Relaxed structures: Fm-3m VN(100) on Cmcm CrB(010)

1 cell of VN(100) on 1 of CrB(010), with [01-1] along [001]; the film is strained by +0.2% and +0.0% in the plane and +0.2% along its normal. The learned potential PET-MAD placed the film on the substrate, for up to three pairs of terminations. DFT then relaxed up to 6 Å on each side of the interface, with the rest of the substrate held and the rest of the film rigid, and the same atoms of each slab alone.

The interface (6 B, 6 Cr, 6 N and 6 V atoms), relaxed in r2SCAN+rVV10:
24
Lattice="2.8986 0 0 0 2.9047 0 0 0 35.84" pbc="T T F"
Cr 2.173 2.903 6.911
B 0.725 1.45 7.341
B 2.174 1.452 8.426
Cr 0.726 0.002 9.072
Cr 2.175 1.453 10.676
B 0.725 0 11.299
B 2.174 0 12.315
Cr 0.725 1.453 12.94
Cr 2.174 2.903 14.572
B 0.725 1.452 15.193
B 2.174 1.452 16.204
Cr 0.725 0.001 16.828
V 2.174 1.436 18.594
N 0.725 2.892 18.726
N 2.174 1.47 20.657
V 0.725 0.074 20.837
V 2.173 1.184 22.704
N 0.724 2.685 22.804
N 2.173 1.363 24.775
V 0.724 2.816 24.775
N 0.728 2.813 26.809
V 2.176 1.36 26.918
V 0.725 2.817 28.72
N 2.178 1.367 28.967

The strained slab of Fm-3m VN(100) alone (6 N and 6 V atoms), relaxed in r2SCAN+rVV10:
12
Lattice="2.8986 0 0 0 2.9047 0 0 0 24" pbc="T T F"
N 0.719 2.833 6.726
V 2.171 1.381 6.985
V 0.723 2.825 8.814
N 2.173 1.375 8.912
N 0.721 2.832 10.942
V 2.173 1.387 11.046
N 2.172 1.361 13.017
V 0.723 2.813 13.017
N 0.727 2.811 15.05
V 2.175 1.357 15.16
V 0.724 2.814 16.961
N 2.177 1.364 17.209
